Relaxed crystal structures

Li3Ni3FeO8 (C2/m), relaxed in r2SCAN+U:
{"group": "C2/m", "cell": {"a": 9.913, "b": 5.761, "c": 5.769, "beta": 124.4}, "sites": [["Li", "2a", 0, 0, 0], ["Li", "4e", 0.25, 0.25, 0], ["Ni", "2c", 0, 0, 0.5], ["Ni", "4f", 0.25, 0.25, 0.5], ["Fe", "2d", 0, 0.5, 0.5], ["O", "4i", 0.2273, 0, 0.7362], ["O", "4i", 0.2549, 0, 0.2877], ["O", "8j", 0.0157, 0.2326, 0.2904]]}

LiFe3O4 (C2/m), relaxed in r2SCAN+U:
{"group": "C2/m", "cell": {"a": 8.66, "b": 6.027, "c": 2.992, "beta": 90.06}, "sites": [["Li", "2a", 0, 0, 0], ["Fe", "2b", 0, 0.5, 0], ["Fe", "4f", 0.25, 0.25, 0.5], ["O", "4h", 0, 0.2675, 0.5], ["O", "4i", 0.2601, 0, 0.0317]]}

Li4NiFeO6 (C2), relaxed in r2SCAN+U:
{"group": "C2", "cell": {"a": 4.87, "b": 8.422, "c": 4.958, "beta": 109.48}, "sites": [["Ni", "2a", 0, 0.167, 0], ["Fe", "2a", 0, 0.8319, 0], ["Li", "2a", 0, 0.498, 0], ["Li", "2b", 0, 0.0023, 0.5], ["Li", "2b", 0, 0.661, 0.5], ["Li", "2b", 0, 0.3364, 0.5], ["O", "4c", 0.2174, 0, 0.2248], ["O", "4c", 0.2519, 0.3191, 0.2244], ["O", "4c", 0.2541, 0.6785, 0.2207]]}

Li5Ni2Fe2O10 (C2), relaxed in r2SCAN+U:
{"group": "C2", "cell": {"a": 4.936, "b": 14.248, "c": 5.028, "beta": 108.35}, "sites": [["Li", "2a", 0, 0, 0], ["Fe", "2a", 0, 0.1949, 0], ["Fe", "2a", 0, 0.4002, 0], ["Ni", "2a", 0, 0.5981, 0], ["Ni", "2a", 0, 0.798, 0], ["Li", "2b", 0, 0.0909, 0.5], ["Li", "2b", 0, 0.5081, 0.5], ["Li", "2b", 0, 0.6993, 0.5], ["Li", "2b", 0, 0.8932, 0.5], ["O", "4c", 0.2179, 0.5035, 0.2305], ["O", "4c", 0.2591, 0.1012, 0.2275], ["O", "4c", 0.2619, 0.3012, 0.2209], ["O", "4c", 0.2173, 0.6965, 0.2128], ["O", "4c", 0.244, 0.8909, 0.2037]]}
